Relaxed crystal structures

LiPdGa2 (Fm-3m), relaxed in r2SCAN:
{"group": "Fm-3m", "cell": {"a": 6.107}, "sites": [["Li", "4a", 0, 0, 0], ["Pd", "4b", 0.5, 0.5, 0.5], ["Ga", "8c", 0.25, 0.25, 0.25]]}

Pd2ZrSn (Fm-3m), relaxed in r2SCAN:
{"group": "Fm-3m", "cell": {"a": 6.593}, "sites": [["Pd", "8c", 0.25, 0.25, 0.25], ["Zr", "4a", 0, 0, 0], ["Sn", "4b", 0.5, 0.5, 0.5]]}

ScPd2Al (Fm-3m), relaxed in LDA:
{"group": "Fm-3m", "cell": {"a": 6.242}, "sites": [["Sc", "4a", 0, 0, 0], ["Pd", "8c", 0.25, 0.25, 0.25], ["Al", "4b", 0.5, 0.5, 0.5]]}

Pd2TiIn (Fm-3m), relaxed in r2SCAN:
{"group": "Fm-3m", "cell": {"a": 6.401}, "sites": [["Pd", "8c", 0.25, 0.25, 0.25], ["Ti", "4a", 0, 0, 0], ["In", "4b", 0.5, 0.5, 0.5]]}

LiPd2Be (Fm-3m), relaxed in r2SCAN:
{"group": "Fm-3m", "cell": {"a": 5.717}, "sites": [["Li", "4a", 0, 0, 0], ["Pd", "8c", 0.25, 0.25, 0.25], ["Be", "4b", 0.5, 0.5, 0.5]]}

LiMgPd2 (Fm-3m), relaxed in r2SCAN:
{"group": "Fm-3m", "cell": {"a": 6.129}, "sites": [["Li", "4a", 0, 0, 0], ["Pd", "8c", 0.25, 0.25, 0.25], ["Mg", "4b", 0.5, 0.5, 0.5]]}

Pd2ZrAl (Fm-3m), relaxed in r2SCAN:
{"group": "Fm-3m", "cell": {"a": 6.423}, "sites": [["Pd", "8c", 0.25, 0.25, 0.25], ["Zr", "4a", 0, 0, 0], ["Al", "4b", 0.5, 0.5, 0.5]]}

Pd2TiSn (Fm-3m), relaxed in r2SCAN:
{"group": "Fm-3m", "cell": {"a": 6.418}, "sites": [["Pd", "8c", 0.25, 0.25, 0.25], ["Ti", "4a", 0, 0, 0], ["Sn", "4b", 0.5, 0.5, 0.5]]}

LiPd2Ge (Fm-3m), relaxed in r2SCAN:
{"group": "Fm-3m", "cell": {"a": 6.025}, "sites": [["Li", "4a", 0, 0, 0], ["Pd", "8c", 0.25, 0.25, 0.25], ["Ge", "4b", 0.5, 0.5, 0.5]]}
